Relaxed structures from a DFT study of an O vacancy holding one H in amorphous In-Ga-Zn oxide (In:Ga:Zn = 1:3:6)

They can include metastable forms and reference structures, such as a clean host or a free molecule. Learned potentials proposed many of the starting structures, and made any amorphous part.

A periodic cell (Ga21HIn7O83Zn42, charge +1), relaxed in r2SCAN:
154
Lattice="12.4301 0 0 0 12.4301 0 0 0 12.4301" pbc="T T T"
Ga 8.157 9.482 0.146
O 0.417 4.418 0.246
Ga 3.638 8.787 0.318
Zn 5.616 11.455 0.321
Zn 3.281 1.504 0.5
Zn 10.853 4.057 0.495
Zn 6.174 6.872 0.48
Zn 5.125 4.12 0.882
O 3.444 5.178 0.891
O 5.085 9.737 0.994
O 7.542 11.049 0.959
Ga 8.812 12.37 1.175
O 4.473 0.239 1.397
Ga 1.843 4.363 1.383
Zn 11.271 8.639 1.368
O 9.313 8.8 1.383
O 11.478 6.57 1.471
O 2.236 2.623 1.739
Zn 9.527 6.056 1.728
O 0.663 9.894 1.697
O 2.769 8.152 1.783
O 10.64 12.134 1.82
O 9.663 3.985 2.089
O 7.906 1.171 2.156
O 5.659 6.313 2.196
Zn 5.994 1.038 2.294
O 5.893 3.048 2.282
Zn 7.948 3.126 2.472
Zn 0.081 11.54 2.581
O 1.686 0.179 2.741
In 3.538 6.468 2.802
O 1.592 5.365 2.92
Zn 5.196 9.461 2.869
H 12.259 2.753 3.015
Zn 0.151 6.822 3.085
Ga 1.897 9.3 3.097
Zn 3.547 12.206 3.115
Ga 1.276 1.887 3.199
O 8.423 6.601 3.253
O 11.171 8.319 3.423
Zn 10.718 3.302 3.54
In 9.063 8.742 3.493
Ga 6.442 7.153 3.615
O 3.489 10.313 3.632
Zn 10.218 0.017 3.725
O 6.982 8.987 3.788
O 4.591 7.842 4.032
O 4.998 0.82 4.099
O 1.595 7.738 4.134
In 5.254 3.185 4.27
O 0.697 10.377 4.256
O 9.811 1.79 4.393
O 7.433 3.687 4.374
O 4.114 4.925 4.428
O 12.128 0.483 4.527
O 9.758 10.722 4.533
O 2.181 2.578 4.625
Zn 2.184 4.476 4.602
O 10.559 4.636 4.986
In 8.497 5.396 5.055
In 11.4 9.398 5.187
Zn 8.133 2.146 5.335
Zn 3.908 9.254 5.257
O 6.686 6.574 5.368
Ga 0.865 11.805 5.414
O 7.462 0.354 5.68
O 9.375 8.213 5.705
Ga 5.66 0.542 5.845
Zn 11.035 1.408 5.851
O 0.988 5.129 5.935
Zn 4.939 5.926 5.969
Zn 1.446 7.013 5.951
Zn 7.25 8.481 5.994
Zn 8.663 11.33 6.061
O 5.369 2.358 6.231
O 2.125 0.271 6.339
Ga 11.824 4.384 6.287
Zn 2.083 2.192 6.503
O 12.193 7.962 6.579
O 5.357 8.948 6.566
O 12.245 10.847 6.726
O 2.673 9.665 6.783
O 12.164 2.61 6.878
O 3.262 6.515 6.864
O 10.026 0.219 7.128
O 8.438 2.777 7.14
O 8.662 5.791 7.108
In 10.33 7.104 7.247
O 7.807 10.029 7.22
O 5.042 11.968 7.279
Zn 0.908 9.344 7.529
Zn 3.094 11.496 7.454
O 3.091 3.449 7.601
Zn 3.946 8.206 7.64
O 5.551 4.98 7.652
Ga 4.998 3.242 7.798
O 11.139 5.119 7.878
Zn 5.96 10.287 7.855
Ga 8.754 1.275 8.102
Ga 11.307 11.668 8.123
Zn 9.212 4.176 8.201
Ga 2.896 5.224 8.216
Zn 7.055 5.994 8.363
Ga 11.851 2.182 8.705
O 1.353 6.191 8.731
O 7.54 0.309 8.981
O -0.001 0.462 8.955
O 6.888 7.808 9.027
In 8.561 9.303 9.021
O 10.436 10.403 9.008
O 10.045 2.285 9.185
O 9.981 7.767 9.226
Zn 5.249 0.116 9.253
Ga 12.365 5.181 9.314
O 5.149 2.199 9.351
O 3.434 8.259 9.42
O 0.713 9.084 9.386
O 3.156 11.907 9.37
O 0.403 3.428 9.595
O 8.308 5.111 9.708
O 5.509 10.095 9.803
O 3.514 4.84 9.926
Ga 1.752 7.671 9.888
Zn 3.504 10.131 10.034
Zn 11.331 9.085 10.115
Zn 1.545 0.13 10.296
Zn 3.458 2.992 10.396
Zn 9.693 6.332 10.533
Ga 5.928 8.393 10.499
O 11.559 5.983 10.679
Zn 7.932 11.956 10.683
O 8.463 10.143 10.883
Ga 6.071 2.009 11.071
Zn 9.539 2.072 11.074
O 6.03 0.158 11.182
O 2.176 1.772 11.232
O 7.726 2.75 11.348
Ga 7.777 4.605 11.42
Zn 0.598 2.854 11.499
Zn 3.498 5.965 11.477
O 1.829 7.03 11.578
O 4.645 7.593 11.695
O 0.407 11.811 11.727
O 2.609 9.947 11.769
O 9.358 0.287 11.861
O 7.205 8.074 11.885
O 11.895 8.901 11.936
O 4.659 2.669 12.023
O 6.195 5.136 12.041
O 11.219 2.3 12.059
O 9.285 5.355 12.26
Zn 0.123 6.485 12.267
Ga 0.838 10.105 12.261
Zn 11.328 0.315 12.37

A periodic cell (Ga21HIn7O83Zn42, charge +1), relaxed in HSE06:
154
Lattice="12.4301 0 0 0 12.4301 0 0 0 12.4301" pbc="T T T"
Ga 8.152 9.49 0.149
O 0.425 4.412 0.257
Ga 3.644 8.79 0.321
Zn 5.612 11.462 0.328
Zn 3.296 1.511 0.488
Zn 10.856 4.032 0.497
Zn 6.166 6.862 0.465
Zn 5.137 4.106 0.871
O 3.461 5.176 0.88
O 7.538 11.061 0.942
O 5.08 9.74 0.998
Ga 8.809 12.372 1.169
O 4.479 0.245 1.403
Ga 1.862 4.371 1.376
Zn 11.253 8.645 1.363
O 9.302 8.83 1.396
O 11.486 6.583 1.472
O 2.251 2.633 1.729
Zn 9.545 6.035 1.736
O 0.678 9.908 1.712
O 2.786 8.153 1.789
O 10.626 12.131 1.823
O 7.903 1.167 2.15
O 9.675 3.977 2.091
O 5.662 6.338 2.196
Zn 5.989 1.05 2.32
O 5.896 3.057 2.298
Zn 7.958 3.113 2.482
Zn 0.091 11.544 2.611
O 1.69 0.193 2.765
In 3.558 6.47 2.789
O 1.626 5.379 2.905
Zn 5.186 9.446 2.869
H 12.268 2.735 3.003
Zn 0.161 6.834 3.078
Ga 1.902 9.3 3.102
Zn 3.552 12.204 3.118
Ga 1.3 1.906 3.181
O 8.431 6.596 3.257
O 11.16 8.33 3.422
In 9.063 8.733 3.498
Zn 10.71 3.295 3.553
Ga 6.448 7.152 3.619
O 3.49 10.309 3.638
Zn 10.201 0.003 3.727
O 6.989 8.976 3.794
O 4.59 7.835 4.034
O 4.995 0.828 4.113
O 1.586 7.746 4.132
In 5.285 3.205 4.278
O 0.699 10.368 4.274
O 9.808 1.783 4.396
O 7.447 3.69 4.381
O 4.131 4.92 4.425
O 12.095 0.443 4.533
O 9.749 10.708 4.543
O 2.161 2.592 4.625
Zn 2.196 4.486 4.592
O 10.549 4.632 4.991
In 8.499 5.402 5.054
In 11.395 9.396 5.179
Zn 3.904 9.249 5.262
Zn 8.141 2.145 5.35
O 6.689 6.568 5.362
Ga 0.844 11.797 5.426
O 7.456 0.351 5.673
O 9.379 8.207 5.704
Ga 5.662 0.553 5.851
Zn 11.031 1.396 5.852
O 0.971 5.132 5.905
Zn 1.432 7.009 5.944
Zn 4.938 5.928 5.969
Zn 7.243 8.484 5.987
Zn 8.655 11.33 6.069
O 5.379 2.371 6.226
O 2.099 0.269 6.345
Ga 11.819 4.386 6.282
Zn 2.089 2.19 6.493
O 12.179 7.965 6.569
O 5.35 8.942 6.574
O 12.227 10.841 6.735
O 2.666 9.661 6.79
O 12.144 2.616 6.875
O 3.258 6.511 6.865
O 10.023 0.22 7.139
O 8.446 2.775 7.148
O 8.666 5.797 7.098
In 10.326 7.11 7.241
O 7.81 10.021 7.231
O 5.039 11.973 7.275
Zn 3.092 11.499 7.443
Zn 0.892 9.342 7.525
O 3.095 3.453 7.596
Zn 3.928 8.204 7.644
O 5.553 4.983 7.655
Ga 4.999 3.249 7.792
Zn 5.96 10.286 7.849
O 11.141 5.131 7.867
Ga 8.763 1.282 8.113
Ga 11.298 11.667 8.131
Zn 9.213 4.185 8.191
Ga 2.904 5.225 8.217
Zn 7.059 6 8.368
Ga 11.848 2.183 8.697
O 1.356 6.177 8.73
O 7.55 0.334 8.995
O 12.42 0.465 8.951
O 6.903 7.813 9.043
In 8.57 9.3 9.021
O 10.427 10.417 9.028
O 10.052 2.287 9.183
O 9.983 7.772 9.21
Zn 5.198 0.109 9.265
O 5.148 2.2 9.339
Ga 12.363 5.18 9.301
O 3.413 8.249 9.42
O 0.704 9.065 9.378
O 3.144 11.891 9.366
O 0.387 3.43 9.59
O 8.314 5.112 9.707
O 5.492 10.086 9.794
O 3.516 4.843 9.922
Ga 1.738 7.66 9.886
Zn 3.49 10.114 10.04
Zn 11.334 9.092 10.118
Zn 1.539 0.138 10.298
Zn 3.477 2.995 10.393
Zn 9.702 6.325 10.521
Ga 5.946 8.408 10.507
O 11.566 5.99 10.662
Zn 7.921 11.948 10.68
O 8.435 10.131 10.875
Ga 6.084 2.001 11.044
Zn 9.543 2.053 11.064
O 6.014 0.157 11.17
O 2.181 1.782 11.225
O 7.731 2.747 11.328
Ga 7.796 4.595 11.416
Zn 0.596 2.859 11.492
Zn 3.497 5.979 11.468
O 1.82 7.02 11.572
O 4.648 7.605 11.687
O 0.414 11.817 11.741
O 2.604 9.938 11.778
O 9.355 0.28 11.859
O 7.198 8.087 11.901
O 11.891 8.931 11.947
O 4.682 2.661 12.008
O 11.222 2.291 12.055
O 6.226 5.125 12.054
O 9.299 5.337 12.256
Zn 0.118 6.465 12.262
Ga 0.84 10.116 12.28
Zn 11.323 0.308 12.382

A periodic cell (Ga21HIn7O83Zn42, net moment 1 μB), relaxed in r2SCAN:
154
Lattice="12.4301 0 0 0 12.4301 0 0 0 12.4301" pbc="T T T"
Ga 8.137 9.503 0.121
Zn 11.38 0.341 0.209
O 0.476 4.406 0.212
Ga 3.579 8.707 0.303
Zn 5.537 11.428 0.295
Zn 10.917 4.055 0.409
Zn 6.193 6.862 0.474
Zn 3.307 1.562 0.574
O 3.389 5.111 0.942
O 7.419 11.043 0.898
Zn 5.167 4.137 1.008
O 5.006 9.695 0.974
Ga 8.654 12.397 1.074
Zn 11.227 8.671 1.333
O 4.44 0.206 1.41
O 11.494 6.62 1.448
O 9.282 8.836 1.371
Ga 1.801 4.275 1.452
O 0.814 9.982 1.648
H 0.12 0.709 1.687
O 2.086 2.503 1.849
Zn 9.587 5.998 1.751
O 2.741 8.062 1.791
O 10.31 12.033 1.773
O 7.75 1.334 1.896
O 9.981 3.984 2.123
O 5.664 6.275 2.179
Zn 5.908 1.191 2.298
Zn 0.514 11.719 2.361
O 5.259 2.978 2.486
Zn 8.426 2.936 2.646
In 3.541 6.401 2.826
Zn 5.227 9.352 2.825
O 1.495 5.332 2.939
Zn 0.128 6.846 3.081
Ga 1.914 9.257 3.097
O 8.466 6.599 3.235
Zn 3.762 12.046 3.163
Ga 1.194 1.827 3.387
O 11.191 8.372 3.388
O 1.968 0.137 3.481
In 9.081 8.753 3.488
Zn 10.38 0.004 3.623
Zn 11.018 3.339 3.611
Ga 6.482 7.08 3.605
O 3.541 10.182 3.624
O 6.991 8.939 3.763
O 4.622 7.763 4.043
O 5.064 0.68 4.193
O 7.616 3.711 4.213
O 1.579 7.716 4.16
O 0.723 10.389 4.191
O 9.822 1.815 4.255
In 4.492 2.896 4.35
O 12.189 0.663 4.521
O 3.976 4.961 4.485
O 9.814 10.758 4.552
O 2.304 2.66 4.705
Zn 2.033 4.586 4.662
O 10.648 4.696 5.009
In 8.539 5.375 5.041
In 11.468 9.477 5.148
Ga 1.06 11.907 5.207
Zn 8.094 2.212 5.287
Zn 3.963 9.189 5.261
O 6.71 6.529 5.365
O 9.352 8.202 5.679
O 7.541 0.419 5.797
Zn 10.972 1.464 5.816
Ga 5.734 0.536 5.93
Zn 4.945 5.88 5.945
Zn 1.462 7.069 6.008
Zn 7.278 8.452 5.982
O 1.003 5.174 6.115
Zn 8.723 11.338 6.064
O 5.306 2.341 6.249
O 2.105 0.332 6.434
Ga 11.826 4.415 6.365
Zn 1.976 2.227 6.626
O 12.191 8.02 6.575
O 5.407 8.935 6.573
O 12.334 10.924 6.635
O 2.719 9.662 6.784
O 12.179 2.623 6.882
O 3.279 6.538 6.906
O 10.064 0.254 7.105
O 8.505 2.814 7.085
O 8.688 5.8 7.106
In 10.341 7.139 7.234
O 7.832 10.04 7.211
O 5.062 11.948 7.322
Zn 0.921 9.427 7.511
Zn 3.092 11.507 7.454
O 3.076 3.482 7.626
O 5.559 4.977 7.656
Zn 3.991 8.212 7.656
Ga 4.976 3.252 7.815
O 11.133 5.146 7.94
Zn 5.995 10.277 7.873
Ga 8.744 1.288 8.041
Ga 11.373 11.681 8.046
Zn 9.217 4.191 8.229
Ga 2.884 5.249 8.243
Zn 7.068 5.997 8.34
Ga 11.84 2.183 8.713
O 1.351 6.215 8.793
O 7.534 0.337 8.941
O 0.018 0.478 8.934
O 10.48 10.385 8.891
O 6.891 7.805 9.018
In 8.583 9.295 9.005
O 10.036 2.314 9.152
O 10.008 7.764 9.24
Zn 5.208 0.141 9.263
O 5.132 2.217 9.369
Ga 12.372 5.183 9.362
O 3.475 8.272 9.435
O 0.739 9.112 9.374
O 3.152 11.918 9.378
O 0.419 3.423 9.591
O 8.299 5.136 9.726
O 5.532 10.08 9.819
Ga 1.784 7.712 9.9
O 3.504 4.841 9.955
Zn 3.538 10.155 10.04
Zn 11.344 9.14 10.098
Zn 1.529 0.135 10.304
Zn 3.478 2.999 10.444
Ga 5.906 8.362 10.491
Zn 9.693 6.333 10.553
Zn 7.919 11.954 10.626
O 11.544 5.925 10.749
O 8.503 10.145 10.858
Zn 9.559 2.019 11.037
Ga 6.074 2.004 11.09
O 5.996 0.151 11.156
O 2.21 1.762 11.274
O 7.736 2.74 11.267
Ga 7.784 4.577 11.433
Zn 0.609 2.805 11.492
Zn 3.466 5.912 11.539
O 1.855 7.076 11.598
O 4.644 7.531 11.701
O 2.614 9.914 11.738
O 0.343 11.791 11.651
O 9.312 0.28 11.795
O 7.197 8.077 11.87
O 11.896 8.907 11.928
O 11.23 2.275 12.023
O 4.687 2.679 12.072
O 6.218 5.086 12.117
Ga 0.84 10.121 12.198
O 9.286 5.314 12.287
Zn 0.164 6.49 12.283

A periodic cell (Ga21HIn7O83Zn42, net moment 1 μB), relaxed in HSE06:
154
Lattice="12.4301 0 0 0 12.4301 0 0 0 12.4301" pbc="T T T"
Ga 8.127 9.511 0.126
Zn 11.37 0.333 0.202
O 0.471 4.397 0.227
Ga 3.596 8.714 0.31
Zn 5.537 11.439 0.306
Zn 10.914 4.021 0.425
Zn 6.186 6.848 0.458
Zn 3.31 1.563 0.564
O 3.395 5.105 0.933
O 7.42 11.057 0.886
Zn 5.161 4.12 0.997
O 5.014 9.699 0.98
Ga 8.652 12.408 1.071
Zn 11.192 8.66 1.318
O 4.442 0.213 1.416
O 11.492 6.627 1.448
O 9.26 8.855 1.387
Ga 1.81 4.277 1.452
H 0.115 0.737 1.744
O 0.859 9.996 1.662
O 2.091 2.509 1.845
Zn 9.591 5.978 1.753
O 2.77 8.061 1.798
O 10.305 12.052 1.771
O 7.748 1.336 1.895
O 9.971 3.975 2.126
O 5.664 6.303 2.18
Zn 5.906 1.198 2.314
Zn 0.539 11.721 2.378
O 5.272 2.989 2.5
Zn 8.406 2.941 2.651
In 3.56 6.398 2.817
Zn 5.224 9.335 2.829
O 1.518 5.349 2.923
Zn 0.135 6.861 3.072
Ga 1.933 9.259 3.101
O 8.469 6.591 3.237
Zn 3.772 12.047 3.172
Ga 1.207 1.819 3.378
O 11.182 8.386 3.384
O 1.983 0.138 3.498
In 9.082 8.736 3.499
Zn 10.995 3.335 3.622
Ga 6.487 7.078 3.61
O 3.555 10.181 3.632
Zn 10.376 12.427 3.625
O 6.998 8.928 3.769
O 4.62 7.755 4.05
O 5.064 0.689 4.201
O 7.633 3.711 4.23
O 1.568 7.731 4.157
O 0.735 10.392 4.205
O 9.828 1.805 4.271
In 4.491 2.899 4.347
O 12.196 0.659 4.517
O 3.979 4.955 4.473
Zn 2.036 4.584 4.64
O 9.822 10.751 4.564
O 2.315 2.66 4.694
O 10.631 4.692 5.017
In 8.534 5.379 5.041
In 11.48 9.485 5.131
Ga 1.056 11.911 5.213
Zn 8.114 2.21 5.303
Zn 3.965 9.184 5.269
O 6.708 6.521 5.36
O 9.341 8.19 5.672
O 7.532 0.413 5.784
Zn 10.988 1.45 5.821
Ga 5.735 0.547 5.934
Zn 4.94 5.876 5.938
Zn 1.449 7.063 5.998
Zn 7.27 8.452 5.979
O 0.985 5.176 6.075
Zn 8.719 11.34 6.068
O 5.295 2.348 6.243
O 2.09 0.334 6.443
Ga 11.82 4.418 6.357
Zn 1.983 2.233 6.613
O 12.172 8.026 6.558
O 5.402 8.93 6.585
O 12.322 10.924 6.641
O 2.713 9.659 6.79
O 12.175 2.631 6.883
O 3.275 6.533 6.903
O 10.067 0.258 7.113
O 8.493 2.808 7.103
O 8.69 5.804 7.098
In 10.331 7.146 7.221
O 7.839 10.033 7.222
O 5.062 11.954 7.319
Zn 3.094 11.51 7.445
Zn 0.906 9.425 7.504
O 3.077 3.487 7.629
O 5.553 4.978 7.66
Zn 3.974 8.208 7.658
Ga 4.973 3.256 7.808
O 11.135 5.159 7.925
Zn 5.999 10.281 7.867
Ga 8.756 1.291 8.055
Ga 11.367 11.68 8.051
Zn 9.216 4.197 8.217
Ga 2.898 5.254 8.247
Zn 7.068 6 8.343
Ga 11.84 2.184 8.707
O 1.357 6.203 8.785
O 7.55 0.345 8.947
O 0.007 0.48 8.939
O 10.474 10.401 8.912
O 6.907 7.807 9.032
In 8.592 9.296 9.006
O 10.044 2.316 9.148
O 10.006 7.771 9.216
Zn 5.164 0.136 9.273
Ga 12.37 5.187 9.343
O 5.131 2.217 9.359
O 3.453 8.259 9.433
O 0.729 9.094 9.365
O 3.142 11.9 9.377
O 0.399 3.429 9.59
O 8.302 5.134 9.725
O 5.519 10.07 9.809
Ga 1.77 7.7 9.897
O 3.508 4.846 9.955
Zn 3.528 10.134 10.041
Zn 11.348 9.141 10.098
Zn 1.527 0.142 10.309
Zn 3.494 3.002 10.44
Zn 9.701 6.323 10.532
Ga 5.925 8.373 10.496
Zn 7.907 11.944 10.626
O 11.555 5.952 10.72
O 8.479 10.132 10.853
Zn 9.56 2.004 11.026
O 5.983 0.152 11.146
Ga 6.082 1.998 11.069
O 2.21 1.775 11.266
O 7.737 2.736 11.251
Ga 7.801 4.566 11.43
Zn 0.605 2.814 11.486
Zn 3.46 5.929 11.534
O 1.838 7.064 11.59
O 4.647 7.542 11.692
O 2.614 9.899 11.744
O 0.369 11.802 11.685
O 9.301 0.276 11.792
O 7.191 8.087 11.883
O 11.889 8.947 11.941
O 11.229 2.264 12.017
O 4.702 2.667 12.06
O 6.249 5.07 12.137
Ga 0.85 10.125 12.22
O 9.303 5.294 12.278
Zn 0.157 6.46 12.279

A periodic cell (Ga21HIn7O83Zn42, charge -1), relaxed in r2SCAN:
154
Lattice="12.4301 0 0 0 12.4301 0 0 0 12.4301" pbc="T T T"
Zn 11.372 0.349 0.154
O 0.496 4.388 0.194
Ga 8.104 9.504 0.158
Ga 3.598 8.748 0.309
Zn 5.516 11.459 0.32
Zn 10.938 4.001 0.435
Zn 3.324 1.583 0.549
Zn 6.184 6.871 0.493
O 3.421 5.177 0.923
O 7.402 11.062 0.906
Zn 5.168 4.164 1.002
O 5.036 9.707 0.978
Ga 8.654 12.404 1.051
Zn 11.18 8.643 1.339
O 4.413 0.226 1.433
H 0.108 0.83 1.44
Ga 1.853 4.306 1.409
O 9.254 8.832 1.395
O 11.508 6.61 1.459
O 10.297 11.977 1.744
O 2.206 2.563 1.83
Zn 9.627 5.911 1.802
O 2.704 8.139 1.775
O 0.857 10.202 1.752
O 7.775 1.325 1.915
O 10.084 3.931 2.176
O 5.639 6.306 2.193
Zn 5.923 1.187 2.306
Zn 0.38 11.962 2.353
O 5.316 2.993 2.454
Zn 8.563 2.86 2.748
In 3.505 6.483 2.846
Zn 5.254 9.435 2.849
O 1.531 5.333 2.915
Zn 0.175 6.866 3.068
Ga 1.946 9.328 3.12
O 8.477 6.572 3.232
Zn 3.621 12.183 3.193
Ga 1.163 2.114 3.369
O 11.232 8.4 3.387
O 1.805 0.303 3.521
In 9.09 8.706 3.518
Zn 11.301 3.225 3.558
Ga 6.457 7.104 3.616
O 3.583 10.284 3.629
Zn 10.164 12.322 3.609
O 7 8.939 3.76
O 4.621 7.839 4.034
O 1.681 7.663 4.12
O 5.053 0.703 4.178
O 9.78 1.773 4.227
O 7.593 3.683 4.232
In 4.601 2.976 4.331
O 0.925 10.231 4.429
O 11.887 0.156 4.538
O 4.025 5.026 4.473
O 9.692 10.631 4.556
O 2.462 2.705 4.706
Zn 2.092 4.611 4.657
O 10.631 4.616 4.962
In 8.553 5.348 5.031
In 11.488 9.525 5.149
Ga 1.028 11.9 5.188
Zn 8.111 2.203 5.325
Zn 3.956 9.244 5.27
O 6.714 6.524 5.36
Zn 10.995 1.372 5.728
O 9.325 8.121 5.691
O 7.523 0.393 5.794
Ga 5.717 0.538 5.91
Zn 4.959 5.903 5.968
Zn 1.453 7.053 5.974
Zn 7.289 8.427 6.008
O 1 5.15 6.089
Zn 8.695 11.312 6.087
O 5.32 2.347 6.248
Ga 11.819 4.372 6.303
O 2.041 0.331 6.438
O 12.188 7.988 6.54
Zn 2.073 2.228 6.575
O 5.414 8.925 6.579
O 12.288 10.856 6.726
O 12.144 2.569 6.813
O 2.744 9.654 6.83
O 3.28 6.535 6.904
O 10.024 0.228 7.11
O 8.688 5.763 7.113
O 8.348 2.802 7.15
In 10.352 7.107 7.237
O 7.838 10.012 7.247
O 5.042 11.946 7.302
Zn 3.066 11.516 7.444
Zn 0.923 9.39 7.502
O 3.103 3.476 7.648
O 5.568 4.988 7.674
Zn 3.991 8.21 7.665
Ga 5.012 3.255 7.813
O 11.142 5.11 7.901
Zn 5.992 10.28 7.87
Ga 8.707 1.258 8.034
Ga 11.332 11.666 8.08
Zn 9.209 4.158 8.223
Ga 2.897 5.249 8.241
Zn 7.09 5.989 8.357
Ga 11.833 2.172 8.65
O 1.355 6.199 8.779
O 7.5 0.3 8.942
O 12.426 0.476 8.928
O 6.9 7.795 9.04
In 8.597 9.277 9.04
O 10.441 10.433 9.019
O 10.025 2.31 9.102
O 10.035 7.762 9.247
Zn 5.21 0.129 9.258
Ga 12.372 5.165 9.324
O 5.141 2.209 9.36
O 3.455 8.26 9.443
O 0.716 9.078 9.367
O 3.149 11.914 9.37
O 0.417 3.404 9.541
O 8.323 5.132 9.743
O 5.512 10.079 9.811
Ga 1.763 7.692 9.901
O 3.518 4.851 9.952
Zn 3.509 10.143 10.032
Zn 11.37 9.185 10.165
Zn 1.514 0.128 10.279
Zn 3.475 3.001 10.416
Ga 5.917 8.375 10.503
Zn 9.72 6.314 10.556
Zn 7.899 11.943 10.633
O 11.571 5.924 10.722
O 8.447 10.134 10.888
Zn 9.547 2.027 10.99
Ga 6.069 2.013 11.082
O 5.979 0.161 11.169
O 2.213 1.757 11.243
O 7.732 2.743 11.251
Zn 0.611 2.802 11.449
Ga 7.804 4.577 11.455
Zn 3.481 5.939 11.52
O 1.846 7.06 11.596
O 0.303 11.76 11.577
O 4.644 7.56 11.706
O 9.306 0.293 11.771
O 2.609 9.942 11.757
O 11.22 2.287 11.947
O 7.196 8.069 11.885
O 4.687 2.709 12.048
O 11.937 8.934 12.004
O 6.237 5.106 12.118
O 9.32 5.279 12.309
Zn 0.165 6.459 12.286
Ga 0.856 10.181 12.301

A periodic cell (Ga21HIn7O83Zn42, charge -1), relaxed in HSE06:
154
Lattice="12.4301 0 0 0 12.4301 0 0 0 12.4301" pbc="T T T"
Zn 11.374 0.347 0.164
O 0.496 4.384 0.203
Ga 8.1 9.512 0.163
Ga 3.613 8.755 0.318
Zn 5.517 11.469 0.33
Zn 10.937 3.982 0.438
Zn 3.325 1.586 0.542
Zn 6.176 6.857 0.479
O 3.426 5.174 0.915
O 7.404 11.075 0.891
Zn 5.162 4.15 0.996
O 5.04 9.713 0.987
Ga 8.65 12.415 1.046
Zn 11.154 8.638 1.329
O 4.418 0.237 1.438
Ga 1.861 4.311 1.407
O 9.239 8.856 1.413
H 0.107 0.839 1.48
O 11.506 6.621 1.457
O 10.287 11.993 1.742
O 2.209 2.571 1.825
Zn 9.63 5.898 1.802
O 2.73 8.139 1.783
O 0.885 10.206 1.762
O 7.774 1.327 1.915
O 10.082 3.927 2.172
O 5.634 6.334 2.194
Zn 5.923 1.202 2.323
Zn 0.389 11.952 2.384
O 5.322 3.006 2.473
Zn 8.563 2.858 2.758
In 3.519 6.483 2.842
O 1.549 5.349 2.9
Zn 5.25 9.421 2.855
Zn 0.176 6.877 3.062
Ga 1.96 9.328 3.124
O 8.479 6.569 3.232
Zn 3.632 12.181 3.197
Ga 1.176 2.112 3.364
O 11.225 8.41 3.389
O 1.819 0.308 3.534
In 9.092 8.696 3.53
Zn 11.288 3.226 3.563
Ga 6.462 7.102 3.619
O 3.591 10.283 3.639
Zn 10.159 12.312 3.611
O 7.006 8.929 3.768
O 4.619 7.834 4.042
O 1.671 7.673 4.116
O 5.05 0.712 4.188
O 9.788 1.765 4.234
O 7.617 3.686 4.245
In 4.594 2.978 4.333
O 0.934 10.236 4.434
O 11.894 0.141 4.527
O 4.025 5.023 4.465
Zn 2.09 4.611 4.638
O 9.7 10.62 4.57
O 2.472 2.709 4.702
O 10.622 4.62 4.965
In 8.552 5.355 5.029
In 11.502 9.534 5.135
Ga 1.034 11.903 5.188
Zn 8.129 2.202 5.337
Zn 3.957 9.24 5.279
O 6.711 6.515 5.354
Zn 11.007 1.353 5.727
O 9.309 8.103 5.686
O 7.517 0.387 5.777
Ga 5.72 0.549 5.914
Zn 4.953 5.9 5.962
Zn 1.438 7.046 5.966
Zn 7.279 8.424 6.002
O 0.986 5.149 6.06
Zn 8.689 11.312 6.093
O 5.313 2.355 6.244
Ga 11.813 4.371 6.295
O 2.03 0.332 6.444
O 12.171 7.994 6.526
Zn 2.083 2.232 6.566
O 5.407 8.92 6.592
O 12.274 10.855 6.726
O 12.133 2.573 6.811
O 2.736 9.654 6.835
O 3.275 6.53 6.905
O 10.027 0.228 7.115
O 8.688 5.763 7.104
O 8.352 2.791 7.16
In 10.342 7.111 7.222
O 7.842 10.004 7.256
O 5.045 11.953 7.299
Zn 3.07 11.519 7.439
Zn 0.908 9.39 7.497
O 3.104 3.479 7.652
O 5.562 4.989 7.677
Zn 3.971 8.207 7.668
Ga 5.01 3.26 7.809
O 11.142 5.12 7.886
Zn 5.996 10.282 7.866
Ga 8.721 1.259 8.046
Ga 11.328 11.664 8.082
Zn 9.205 4.161 8.212
Ga 2.907 5.251 8.245
Zn 7.091 5.992 8.36
Ga 11.831 2.17 8.642
O 1.357 6.187 8.776
O 7.516 0.306 8.946
O 12.417 0.475 8.928
In 8.605 9.276 9.038
O 10.436 10.442 9.029
O 10.033 2.307 9.101
O 6.917 7.796 9.057
O 10.032 7.764 9.222
Zn 5.175 0.127 9.266
Ga 12.367 5.166 9.306
O 5.144 2.213 9.352
O 3.433 8.251 9.443
O 0.706 9.063 9.359
O 3.142 11.899 9.37
O 0.398 3.407 9.535
O 8.323 5.126 9.742
O 5.501 10.068 9.805
Ga 1.749 7.683 9.898
O 3.519 4.857 9.953
Zn 3.501 10.126 10.038
Zn 11.373 9.191 10.165
Zn 1.513 0.137 10.283
Zn 3.493 3.006 10.415
Zn 9.722 6.305 10.534
Ga 5.937 8.387 10.511
Zn 7.889 11.932 10.633
O 11.572 5.929 10.701
O 8.429 10.119 10.88
Zn 9.552 2.011 10.983
Ga 6.078 2.007 11.065
O 5.969 0.163 11.159
O 2.214 1.771 11.236
O 7.735 2.739 11.239
Zn 0.607 2.812 11.44
Ga 7.817 4.567 11.453
Zn 3.474 5.958 11.517
O 1.829 7.053 11.588
O 0.326 11.77 11.604
O 4.646 7.573 11.698
O 9.295 0.288 11.768
O 2.61 9.932 11.767
O 11.221 2.278 11.947
O 7.19 8.08 11.903
O 4.702 2.699 12.04
O 11.93 8.965 12.011
O 6.263 5.09 12.136
O 9.329 5.266 12.3
Zn 0.154 6.436 12.278
Ga 0.864 10.184 12.318
